Relaxed structures from a DFT study of these cases:
- interstitial Si in ZrSi (Cmcm)
- off-center Si on Zr's site in ZrSi (Cmcm)
- interstitial Zr in ZrSi (Cmcm)
- Zr on Si's site in ZrSi (Cmcm)
- Zr vacancy in ZrSi (Cmcm)
- Si vacancy in ZrSi (Cmcm)

They can include metastable forms and reference structures, such as a clean host or a free molecule. Learned potentials proposed many of the starting structures, and made any amorphous part.

A periodic cell (Si96Zr95), relaxed in r2SCAN:
191
Lattice="15.0778 0 0 -7.5389 9.945 -11.2806 -7.5389 9.945 11.2806" pbc="T T T"
Si 5.654 9.171 -10.356
Si -5.655 9.177 -10.345
Si -1.885 9.172 -10.339
Si 1.886 9.177 -10.345
Zr -3.769 8.5 -8.459
Zr 0 8.5 -8.459
Zr 3.773 8.507 -8.467
Zr 7.535 8.507 -8.467
Si -5.655 10.724 -8.462
Si -1.885 10.719 -8.457
Si 1.885 10.724 -8.462
Si 5.654 10.732 -8.467
Zr -1.885 6.406 -6.563
Zr 1.884 6.415 -6.58
Zr 5.654 6.416 -6.582
Zr 9.424 6.415 -6.58
Si -5.653 9.17 -6.584
Si -1.885 9.164 -6.577
Si 1.883 9.17 -6.584
Si 5.654 9.175 -6.589
Zr -7.537 11.388 -6.578
Zr -3.77 11.387 -6.58
Zr 0.001 11.387 -6.58
Zr 3.768 11.388 -6.578
Si -3.781 5.723 -4.677
Si 0.012 5.723 -4.677
Si 3.769 5.749 -4.701
Si 7.539 5.749 -4.701
Zr -3.769 8.492 -4.697
Zr 0 8.492 -4.697
Zr 3.772 8.505 -4.703
Zr 7.536 8.505 -4.703
Si -5.652 10.716 -4.7
Si -1.885 10.716 -4.7
Si 1.883 10.716 -4.7
Si 5.654 10.721 -4.703
Zr -9.424 13.475 -4.702
Zr -5.653 13.474 -4.698
Zr -1.885 13.473 -4.701
Zr 1.883 13.474 -4.698
Si -11.308 15.693 -4.705
Si -7.54 15.693 -4.705
Si -3.77 15.692 -4.701
Si 0.001 15.692 -4.701
Si -0.079 4.172 -2.762
Si 3.77 4.199 -2.822
Si 7.538 4.199 -2.822
Si 11.387 4.172 -2.762
Zr -1.885 6.412 -2.818
Zr 1.892 6.413 -2.813
Zr 5.654 6.419 -2.822
Zr 9.417 6.413 -2.813
Si -5.657 9.168 -2.822
Si -1.885 9.165 -2.816
Si 1.888 9.168 -2.822
Si 5.654 9.174 -2.822
Zr -7.539 11.39 -2.821
Zr -3.769 11.385 -2.82
Zr -0.001 11.385 -2.82
Zr 3.769 11.39 -2.821
Si -7.539 14.145 -2.821
Si -3.769 14.142 -2.821
Si -0.001 14.142 -2.821
Si 3.769 14.145 -2.821
Zr -9.424 16.361 -2.823
Zr -5.653 16.363 -2.82
Zr -1.885 16.355 -2.82
Zr 1.884 16.363 -2.82
Zr 1.904 3.534 -0.94
Zr 5.654 3.532 -0.94
Zr 9.405 3.534 -0.94
Si -3.755 5.74 -0.94
Si -0.015 5.74 -0.94
Si 3.772 5.746 -0.94
Si 7.537 5.746 -0.94
Zr -3.781 8.502 -0.94
Zr 0.012 8.502 -0.94
Zr 3.773 8.504 -0.94
Zr 7.535 8.504 -0.94
Si -5.655 10.718 -0.94
Si -1.885 10.718 -0.94
Si 1.885 10.718 -0.94
Si 5.654 10.723 -0.94
Zr -9.424 13.477 -0.94
Zr -5.654 13.474 -0.94
Zr -1.885 13.47 -0.94
Zr 1.885 13.474 -0.94
Si -11.309 15.694 -0.94
Si -7.538 15.694 -0.94
Si -3.769 15.689 -0.94
Si 0 15.689 -0.94
Zr -11.307 18.449 -0.94
Zr -7.54 18.449 -0.94
Zr -3.764 18.443 -0.94
Zr -0.006 18.443 -0.94
Zr 0.009 1.433 0.948
Zr 3.772 1.443 0.94
Zr 7.536 1.443 0.94
Zr 11.3 1.433 0.948
Si -0.079 4.172 0.882
Si 3.77 4.199 0.942
Si 7.538 4.199 0.942
Si 11.387 4.172 0.882
Zr -1.885 6.412 0.938
Zr 1.892 6.413 0.933
Zr 5.654 6.419 0.941
Zr 9.417 6.413 0.933
Si -5.657 9.168 0.942
Si -1.885 9.165 0.936
Si 1.888 9.168 0.942
Si 5.654 9.174 0.942
Zr -7.539 11.39 0.941
Zr -3.769 11.385 0.94
Zr -0.001 11.385 0.94
Zr 3.769 11.39 0.941
Si -7.539 14.145 0.941
Si -3.769 14.142 0.94
Si -0.001 14.142 0.94
Si 3.769 14.145 0.941
Zr -9.424 16.361 0.943
Zr -5.653 16.363 0.94
Zr -1.885 16.355 0.94
Zr 1.884 16.363 0.94
Zr -1.885 3.534 2.822
Zr 1.885 3.538 2.817
Zr 5.654 3.532 2.821
Zr 9.423 3.538 2.817
Si -3.781 5.723 2.797
Si 0.012 5.723 2.797
Si 3.769 5.749 2.821
Si 7.539 5.749 2.821
Zr -3.769 8.492 2.817
Zr 0 8.492 2.817
Zr 3.772 8.505 2.823
Zr 7.536 8.505 2.823
Si -5.652 10.716 2.82
Si -1.885 10.716 2.82
Si 1.883 10.716 2.82
Si 5.654 10.721 2.823
Zr -9.424 13.475 2.822
Zr -5.653 13.474 2.818
Zr -1.885 13.473 2.821
Zr 1.883 13.474 2.818
Si -11.308 15.693 2.825
Si -7.54 15.693 2.825
Si -3.77 15.692 2.821
Si 0.001 15.692 2.821
Si 0.006 4.197 4.697
Si 3.767 4.197 4.699
Si 7.541 4.197 4.699
Si 11.303 4.197 4.697
Zr -1.885 6.406 4.683
Zr 1.884 6.415 4.7
Zr 5.654 6.416 4.702
Zr 9.424 6.415 4.7
Si -5.653 9.17 4.703
Si -1.885 9.164 4.697
Si 1.883 9.17 4.703
Si 5.654 9.175 4.709
Zr -7.537 11.388 4.698
Zr -3.77 11.387 4.7
Zr 0.001 11.387 4.7
Zr 3.768 11.388 4.698
Si -7.533 14.142 4.703
Si -3.772 14.142 4.702
Si 0.002 14.142 4.702
Si 3.764 14.142 4.703
Zr -3.769 8.5 6.579
Zr 0 8.5 6.579
Zr 3.773 8.507 6.587
Zr 7.535 8.507 6.587
Si -5.655 10.724 6.582
Si -1.885 10.719 6.577
Si 1.885 10.724 6.582
Si 5.654 10.732 6.587
Zr -9.424 13.479 6.579
Zr -5.654 13.483 6.583
Zr -1.885 13.477 6.579
Zr 1.884 13.483 6.583
Si -5.655 9.177 8.465
Si -1.885 9.172 8.459
Si 1.886 9.177 8.465
Si 5.654 9.171 8.476
Zr -7.53 11.378 8.453
Zr -3.767 11.388 8.46
Zr -0.003 11.388 8.46
Zr 3.761 11.378 8.453
Si -5.658 10.739 10.341
Si -1.885 10.722 10.341
Si 1.889 10.739 10.341
Si 5.654 10.756 10.341

A periodic cell (Si95Zr96), relaxed in r2SCAN:
191
Lattice="15.0778 0 0 -7.5389 9.945 -11.2806 -7.5389 9.945 11.2806" pbc="T T T"
Si 5.654 9.27 -10.426
Si -5.655 9.172 -10.337
Si -1.885 9.169 -10.343
Si 1.886 9.172 -10.337
Zr -3.77 8.504 -8.461
Zr 0.001 8.504 -8.461
Zr 3.784 8.503 -8.468
Zr 7.525 8.503 -8.468
Si -5.667 10.729 -8.47
Si -1.885 10.722 -8.466
Si 1.898 10.729 -8.47
Si 5.654 10.713 -8.479
Zr -1.885 6.416 -6.582
Zr 1.887 6.416 -6.581
Zr 5.654 6.417 -6.581
Zr 9.422 6.416 -6.581
Si -5.659 9.173 -6.588
Si -1.885 9.171 -6.583
Si 1.89 9.173 -6.588
Si 5.654 9.173 -6.58
Zr -7.544 11.385 -6.578
Zr -3.772 11.387 -6.586
Zr 0.003 11.387 -6.586
Zr 3.774 11.385 -6.578
Si -3.77 5.746 -4.7
Si 0.001 5.746 -4.7
Si 3.769 5.745 -4.699
Si 7.539 5.745 -4.699
Zr -3.771 8.504 -4.703
Zr 0.002 8.504 -4.703
Zr 3.768 8.502 -4.699
Zr 7.54 8.502 -4.699
Si -5.653 10.72 -4.703
Si -1.885 10.72 -4.703
Si 1.884 10.72 -4.703
Si 5.654 10.72 -4.696
Zr -9.424 13.474 -4.699
Zr -5.652 13.475 -4.699
Zr -1.885 13.475 -4.702
Zr 1.882 13.475 -4.699
Si -11.311 15.694 -4.699
Si -7.536 15.694 -4.699
Si -3.766 15.694 -4.7
Si -0.003 15.694 -4.7
Si -0.006 4.199 -2.821
Si 3.765 4.194 -2.819
Si 7.543 4.194 -2.819
Si 11.315 4.199 -2.821
Zr -1.885 6.416 -2.819
Zr 1.885 6.418 -2.82
Zr 5.654 6.414 -2.819
Zr 9.424 6.418 -2.82
Si -5.653 9.172 -2.82
Si -1.885 9.171 -2.823
Si 1.883 9.172 -2.82
Si 5.654 9.168 -2.819
Zr -7.538 11.388 -2.819
Zr -3.768 11.389 -2.822
Zr -0.001 11.389 -2.822
Zr 3.768 11.388 -2.819
Si -7.537 14.143 -2.82
Si -3.764 14.147 -2.819
Si -0.005 14.147 -2.819
Si 3.768 14.143 -2.82
Zr -9.424 16.36 -2.819
Zr -5.65 16.362 -2.817
Zr -1.885 16.375 -2.824
Zr 1.88 16.362 -2.817
Zr 1.874 3.53 -0.94
Zr 5.654 3.528 -0.94
Zr 9.434 3.53 -0.94
Zr -1.885 3.554 -0.94
Si -3.768 5.744 -0.94
Si -0.001 5.744 -0.94
Si 3.767 5.746 -0.94
Si 7.541 5.746 -0.94
Zr -3.769 8.501 -0.94
Zr -0.001 8.501 -0.94
Zr 3.768 8.503 -0.94
Zr 7.54 8.503 -0.94
Si -5.652 10.721 -0.94
Si -1.885 10.716 -0.94
Si 1.882 10.721 -0.94
Si 5.654 10.72 -0.94
Zr -9.424 13.475 -0.94
Zr -5.651 13.475 -0.94
Zr -1.885 13.468 -0.94
Zr 1.882 13.475 -0.94
Si -11.311 15.694 -0.94
Si -7.536 15.694 -0.94
Si -3.759 15.697 -0.94
Si -0.011 15.697 -0.94
Zr -11.314 18.449 -0.94
Zr -7.533 18.449 -0.94
Zr -3.782 18.432 -0.94
Zr 0.012 18.432 -0.94
Zr 3.762 1.437 0.932
Zr 7.546 1.437 0.932
Si -0.006 4.199 0.941
Si 3.765 4.194 0.939
Si 7.543 4.194 0.939
Si 11.315 4.199 0.941
Zr -1.885 6.416 0.939
Zr 1.885 6.418 0.94
Zr 5.654 6.414 0.939
Zr 9.424 6.418 0.94
Si -5.653 9.172 0.94
Si -1.885 9.171 0.943
Si 1.883 9.172 0.94
Si 5.654 9.168 0.939
Zr -7.538 11.388 0.939
Zr -3.768 11.389 0.942
Zr -0.001 11.389 0.942
Zr 3.768 11.388 0.939
Si -7.537 14.143 0.94
Si -3.764 14.147 0.939
Si -0.005 14.147 0.939
Si 3.768 14.143 0.94
Zr -9.424 16.36 0.939
Zr -5.65 16.362 0.936
Zr -1.885 16.375 0.944
Zr 1.88 16.362 0.936
Zr -0.002 1.444 0.951
Zr 11.31 1.444 0.951
Zr -1.885 3.523 2.821
Zr 1.881 3.528 2.821
Zr 5.654 3.528 2.818
Zr 9.427 3.528 2.821
Si -3.77 5.746 2.82
Si 0.001 5.746 2.82
Si 3.769 5.745 2.819
Si 7.539 5.745 2.819
Zr -3.771 8.504 2.823
Zr 0.002 8.504 2.823
Zr 3.768 8.502 2.819
Zr 7.54 8.502 2.819
Si -5.653 10.72 2.823
Si -1.885 10.72 2.823
Si 1.884 10.72 2.823
Si 5.654 10.72 2.816
Zr -9.424 13.474 2.819
Zr -5.652 13.475 2.818
Zr -1.885 13.475 2.821
Zr 1.882 13.475 2.818
Si -11.311 15.694 2.819
Si -7.536 15.694 2.819
Si -3.766 15.694 2.82
Si -0.003 15.694 2.82
Si -0.001 4.198 4.702
Si 3.769 4.197 4.7
Si 7.539 4.197 4.7
Si 11.309 4.198 4.702
Zr -1.885 6.416 4.702
Zr 1.887 6.416 4.701
Zr 5.654 6.417 4.701
Zr 9.422 6.416 4.701
Si -5.659 9.173 4.708
Si -1.885 9.171 4.703
Si 1.89 9.173 4.708
Si 5.654 9.173 4.7
Zr -7.544 11.385 4.698
Zr -3.772 11.387 4.706
Zr 0.003 11.387 4.706
Zr 3.774 11.385 4.698
Si -7.54 14.143 4.699
Si -3.77 14.142 4.701
Si 0.001 14.142 4.701
Si 3.77 14.143 4.699
Zr -3.77 8.504 6.581
Zr 0.001 8.504 6.581
Zr 3.784 8.503 6.588
Zr 7.525 8.503 6.588
Si -5.667 10.729 6.59
Si -1.885 10.722 6.586
Si 1.898 10.729 6.59
Si 5.654 10.713 6.599
Zr -9.424 13.468 6.58
Zr -5.658 13.473 6.58
Zr -1.885 13.473 6.582
Zr 1.889 13.473 6.58
Zr -7.541 11.389 8.449
Zr 3.771 11.389 8.449
Si -5.655 9.172 8.457
Si -1.885 9.169 8.463
Si 1.886 9.172 8.457
Si 5.654 9.27 8.546
Zr -3.777 11.382 8.468
Zr 0.007 11.382 8.468
Si -5.705 10.718 10.341
Si -1.885 10.72 10.341
Si 1.935 10.718 10.341

A periodic cell (Si95Zr97), relaxed in r2SCAN:
192
Lattice="15.0778 0 0 -7.5389 9.945 -11.2806 -7.5389 9.945 11.2806" pbc="T T T"
Si -5.661 9.17 -10.327
Si -1.885 9.169 -10.341
Si 1.891 9.17 -10.327
Si 5.654 9.166 -10.303
Zr -3.763 8.495 -8.454
Zr -0.006 8.495 -8.454
Si -1.885 10.719 -8.46
Zr 3.762 8.494 -8.426
Zr 7.547 8.494 -8.426
Si -5.622 10.711 -8.418
Si 1.852 10.711 -8.418
Si 5.654 10.703 -8.429
Zr -1.885 6.413 -6.578
Zr 1.887 6.41 -6.578
Zr 5.654 6.413 -6.575
Zr 9.422 6.41 -6.578
Si -5.643 9.164 -6.562
Si -1.885 9.17 -6.575
Si 1.873 9.164 -6.562
Si 5.654 9.169 -6.556
Zr -7.535 11.381 -6.555
Zr -3.759 11.389 -6.567
Zr -0.01 11.389 -6.567
Zr 3.765 11.381 -6.555
Si 3.774 5.742 -4.702
Si 7.535 5.742 -4.702
Si -3.775 5.754 -4.703
Si 0.005 5.754 -4.703
Zr -3.766 8.504 -4.692
Zr -0.003 8.504 -4.692
Zr 3.766 8.5 -4.687
Zr 7.542 8.5 -4.687
Si -5.648 10.721 -4.689
Si -1.885 10.718 -4.689
Si 1.878 10.721 -4.689
Si 5.654 10.72 -4.684
Zr -9.424 13.473 -4.697
Zr -5.654 13.473 -4.697
Zr -1.885 13.476 -4.693
Zr 1.884 13.473 -4.697
Si -11.308 15.689 -4.702
Si -7.539 15.689 -4.702
Si -3.77 15.688 -4.703
Si 0 15.688 -4.703
Si 0.017 4.225 -2.829
Si 3.768 4.192 -2.82
Si 7.54 4.192 -2.82
Si 11.291 4.225 -2.829
Zr -1.885 6.425 -2.816
Zr 1.899 6.425 -2.827
Zr 5.654 6.413 -2.819
Zr 9.409 6.425 -2.827
Si -5.654 9.175 -2.815
Si -1.885 9.177 -2.815
Si 1.884 9.175 -2.815
Si 5.654 9.168 -2.815
Zr -7.537 11.39 -2.815
Zr -3.768 11.391 -2.815
Zr -0.001 11.391 -2.815
Zr 3.768 11.39 -2.815
Si -7.539 14.144 -2.819
Si -3.771 14.14 -2.817
Si 0.001 14.14 -2.817
Si 3.769 14.144 -2.819
Zr -1.885 16.343 -2.833
Zr -9.424 16.359 -2.819
Zr -5.654 16.357 -2.822
Zr 1.884 16.357 -2.822
Zr 13.193 1.016 -0.94
Zr 1.877 3.538 -0.94
Zr 5.654 3.526 -0.94
Zr 9.431 3.538 -0.94
Zr -1.885 3.757 -0.94
Si 3.772 5.744 -0.94
Si 7.536 5.744 -0.94
Si -3.811 5.786 -0.94
Si 0.041 5.786 -0.94
Zr -3.77 8.519 -0.94
Zr 0.001 8.519 -0.94
Zr 3.77 8.503 -0.94
Zr 7.539 8.503 -0.94
Si -5.654 10.725 -0.94
Si -1.885 10.723 -0.94
Si 1.885 10.725 -0.94
Si 5.654 10.722 -0.94
Zr -9.424 13.475 -0.94
Zr -5.655 13.477 -0.94
Zr -1.885 13.469 -0.94
Zr 1.885 13.477 -0.94
Si -11.31 15.695 -0.94
Si -7.538 15.695 -0.94
Si -3.76 15.687 -0.94
Si -0.01 15.687 -0.94
Zr -11.316 18.449 -0.94
Zr -7.531 18.449 -0.94
Zr -3.752 18.431 -0.94
Zr -0.018 18.431 -0.94
Zr 3.764 1.432 0.935
Zr 7.545 1.432 0.935
Si 0.017 4.225 0.949
Si 3.768 4.192 0.94
Si 7.54 4.192 0.94
Si 11.291 4.225 0.949
Zr -1.885 6.425 0.936
Zr 1.899 6.425 0.947
Zr 5.654 6.413 0.939
Zr 9.409 6.425 0.947
Si -5.654 9.175 0.935
Si -1.885 9.177 0.935
Si 1.884 9.175 0.935
Si 5.654 9.168 0.934
Zr -7.537 11.39 0.934
Zr -3.768 11.391 0.935
Zr -0.001 11.391 0.935
Zr 3.768 11.39 0.934
Si -7.539 14.144 0.939
Si -3.771 14.14 0.937
Si 0.001 14.14 0.937
Si 3.769 14.144 0.939
Zr -9.424 16.359 0.939
Zr -5.654 16.357 0.942
Zr 1.884 16.357 0.942
Zr -1.885 16.343 0.953
Zr 0.078 1.443 1.074
Zr 11.23 1.443 1.074
Zr -1.885 3.527 2.822
Zr 1.892 3.526 2.834
Zr 5.654 3.524 2.821
Zr 9.416 3.526 2.834
Si 3.774 5.742 2.822
Si 7.535 5.742 2.822
Si -3.775 5.754 2.823
Si 0.005 5.754 2.823
Zr -3.766 8.504 2.812
Zr -0.003 8.504 2.812
Zr 3.766 8.5 2.807
Zr 7.542 8.5 2.807
Si -5.648 10.721 2.809
Si -1.885 10.718 2.809
Si 1.878 10.721 2.809
Si 5.654 10.72 2.804
Zr -9.424 13.473 2.816
Zr -5.654 13.473 2.817
Zr -1.885 13.476 2.813
Zr 1.884 13.473 2.817
Si -11.308 15.689 2.822
Si -7.539 15.689 2.822
Si -3.77 15.688 2.823
Si 0 15.688 2.823
Si -0.003 4.194 4.703
Si 3.773 4.194 4.705
Si 7.535 4.194 4.705
Si 11.311 4.194 4.703
Zr -1.885 6.413 4.697
Zr 1.887 6.41 4.698
Zr 5.654 6.413 4.695
Zr 9.422 6.41 4.698
Si -5.643 9.164 4.682
Si -1.885 9.17 4.695
Si 1.873 9.164 4.682
Si 5.654 9.169 4.676
Zr -7.535 11.381 4.675
Zr -3.759 11.389 4.687
Zr -0.01 11.389 4.687
Zr 3.765 11.381 4.675
Si -7.542 14.139 4.698
Si -3.765 14.139 4.695
Si -0.004 14.139 4.695
Si 3.772 14.139 4.698
Zr 3.762 8.494 6.546
Zr 7.547 8.494 6.546
Si -5.622 10.711 6.538
Si 1.852 10.711 6.538
Si 5.654 10.703 6.548
Zr -3.763 8.495 6.574
Zr -0.006 8.495 6.574
Si -1.885 10.719 6.58
Zr -9.424 13.472 6.579
Zr -5.647 13.472 6.567
Zr -1.885 13.469 6.579
Zr 1.877 13.472 6.567
Zr -7.461 11.388 8.327
Zr 3.691 11.388 8.327
Si -5.661 9.17 8.447
Si 1.891 9.17 8.447
Si 5.654 9.166 8.422
Si -1.885 9.169 8.461
Zr -3.775 11.377 8.466
Zr 0.006 11.377 8.466
Si -5.708 10.708 10.341
Si -1.885 10.716 10.341
Si 1.939 10.708 10.341

A periodic cell (Si97Zr95), relaxed in r2SCAN:
192
Lattice="15.0778 0 0 -7.5389 9.945 -11.2806 -7.5389 9.945 11.2806" pbc="T T T"
Si 5.654 9.108 -10.307
Si -5.661 9.173 -10.343
Si -1.885 9.174 -10.342
Si 1.892 9.173 -10.343
Zr -3.773 8.507 -8.464
Zr 0.003 8.507 -8.464
Zr 3.764 8.497 -8.454
Zr 7.544 8.497 -8.454
Si -5.671 10.729 -8.474
Si -1.885 10.723 -8.463
Si 1.902 10.729 -8.474
Si 5.654 10.722 -8.462
Zr -1.885 6.414 -6.57
Zr 1.886 6.419 -6.582
Zr 5.654 6.413 -6.58
Zr 9.422 6.419 -6.582
Si -5.652 9.176 -6.583
Si -1.885 9.17 -6.583
Si 1.882 9.176 -6.583
Si 5.654 9.171 -6.582
Zr -7.54 11.391 -6.587
Zr -3.774 11.389 -6.588
Zr 0.005 11.389 -6.588
Zr 3.771 11.391 -6.587
Si -3.783 5.738 -4.687
Si 0.014 5.738 -4.687
Si 3.767 5.75 -4.702
Si 7.541 5.75 -4.702
Zr -3.77 8.501 -4.701
Zr 0.001 8.501 -4.701
Zr 3.769 8.504 -4.701
Zr 7.539 8.504 -4.701
Si -5.656 10.72 -4.703
Si -1.885 10.719 -4.706
Si 1.886 10.72 -4.703
Si 5.654 10.722 -4.703
Zr -9.424 13.479 -4.703
Zr -5.656 13.474 -4.702
Zr -1.885 13.47 -4.707
Zr 1.886 13.474 -4.702
Si -11.307 15.698 -4.702
Si -7.54 15.698 -4.702
Si -3.771 15.685 -4.703
Si 0.001 15.685 -4.703
Si -0.083 4.199 -2.77
Si 3.768 4.205 -2.821
Si 7.541 4.205 -2.821
Si 11.391 4.199 -2.77
Zr -1.885 6.422 -2.826
Zr 1.899 6.424 -2.817
Zr 5.654 6.421 -2.824
Zr 9.41 6.424 -2.817
Si -5.656 9.173 -2.822
Si -1.885 9.168 -2.819
Si 1.886 9.173 -2.822
Si 5.654 9.175 -2.822
Zr -7.539 11.391 -2.823
Zr -3.769 11.383 -2.822
Zr -0.001 11.383 -2.822
Zr 3.77 11.391 -2.823
Si -7.54 14.145 -2.822
Si -3.771 14.131 -2.823
Si 0.002 14.131 -2.823
Si 3.77 14.145 -2.822
Zr -1.885 16.331 -2.821
Zr -9.424 16.363 -2.821
Zr -5.654 16.357 -2.821
Zr 1.885 16.357 -2.821
Si -1.885 2.847 -0.94
Zr 1.905 3.544 -0.94
Zr 5.654 3.538 -0.94
Zr 9.403 3.544 -0.94
Si -3.765 5.758 -0.94
Si -0.004 5.758 -0.94
Si 3.775 5.754 -0.94
Si 7.533 5.754 -0.94
Zr -3.78 8.505 -0.94
Zr 0.011 8.505 -0.94
Zr 3.772 8.508 -0.94
Zr 7.536 8.508 -0.94
Si -5.656 10.72 -0.94
Si -1.885 10.717 -0.94
Si 1.887 10.72 -0.94
Si 5.654 10.725 -0.94
Zr -9.424 13.479 -0.94
Zr -5.658 13.473 -0.94
Zr -1.885 13.463 -0.94
Zr 1.888 13.473 -0.94
Si -11.308 15.693 -0.94
Si -7.54 15.693 -0.94
Si -3.772 15.669 -0.94
Si 0.002 15.669 -0.94
Zr -3.775 18.406 -0.94
Zr 0.005 18.406 -0.94
Zr -11.311 18.45 -0.94
Zr -7.536 18.45 -0.94
Zr -0.046 1.445 0.902
Zr 3.766 1.447 0.938
Zr 7.542 1.447 0.938
Zr 11.355 1.445 0.902
Si -0.083 4.199 0.89
Si 3.768 4.205 0.94
Si 7.541 4.205 0.94
Si 11.391 4.199 0.89
Zr -1.885 6.422 0.946
Zr 1.899 6.424 0.937
Zr 5.654 6.421 0.944
Zr 9.41 6.424 0.937
Si -5.656 9.173 0.942
Si -1.885 9.168 0.939
Si 1.886 9.173 0.942
Si 5.654 9.175 0.942
Zr -7.539 11.391 0.943
Zr -3.769 11.383 0.942
Zr -0.001 11.383 0.942
Zr 3.77 11.391 0.943
Si -7.54 14.145 0.941
Si -3.771 14.131 0.943
Si 0.002 14.131 0.943
Si 3.77 14.145 0.941
Zr -1.885 16.331 0.941
Zr -9.424 16.363 0.941
Zr -5.654 16.357 0.941
Zr 1.885 16.357 0.941
Zr -1.885 3.543 2.841
Zr 1.871 3.541 2.806
Zr 5.654 3.533 2.816
Zr 9.437 3.541 2.806
Si -3.783 5.738 2.807
Si 0.014 5.738 2.807
Si 3.767 5.75 2.822
Si 7.541 5.75 2.822
Zr -3.77 8.501 2.821
Zr 0.001 8.501 2.821
Zr 3.769 8.504 2.821
Zr 7.539 8.504 2.821
Si -5.656 10.72 2.823
Si -1.885 10.719 2.826
Si 1.886 10.72 2.823
Si 5.654 10.722 2.823
Zr -9.424 13.479 2.823
Zr -5.656 13.474 2.822
Zr -1.885 13.47 2.827
Zr 1.886 13.474 2.822
Si -11.307 15.698 2.822
Si -7.54 15.698 2.822
Si -3.771 15.685 2.823
Si 0.001 15.685 2.823
Si 0.006 4.203 4.7
Si 3.765 4.195 4.695
Si 7.543 4.195 4.695
Si 11.302 4.203 4.7
Zr -1.885 6.414 4.69
Zr 1.886 6.419 4.702
Zr 5.654 6.413 4.7
Zr 9.422 6.419 4.702
Si -5.652 9.176 4.703
Si -1.885 9.17 4.703
Si 1.882 9.176 4.703
Si 5.654 9.171 4.701
Zr -7.54 11.391 4.706
Zr -3.774 11.389 4.707
Zr 0.005 11.389 4.707
Zr 3.771 11.391 4.706
Si -7.533 14.148 4.7
Si -3.773 14.14 4.706
Si 0.004 14.14 4.706
Si 3.763 14.148 4.7
Zr -3.773 8.507 6.583
Zr 0.003 8.507 6.583
Zr 3.764 8.497 6.574
Zr 7.544 8.497 6.574
Si -5.671 10.729 6.594
Si -1.885 10.723 6.583
Si 1.902 10.729 6.594
Si 5.654 10.722 6.582
Zr -9.424 13.488 6.559
Zr -5.668 13.486 6.595
Zr -1.885 13.478 6.584
Zr 1.898 13.486 6.595
Si 5.654 9.108 8.427
Si -5.661 9.173 8.463
Si -1.885 9.174 8.462
Si 1.892 9.173 8.463
Zr -7.585 11.39 8.498
Zr -3.773 11.392 8.463
Zr 0.003 11.392 8.463
Zr 3.816 11.39 8.498
Si 5.654 10.494 10.341
Si -5.661 10.728 10.341
Si -1.885 10.725 10.341
Si 1.891 10.728 10.341
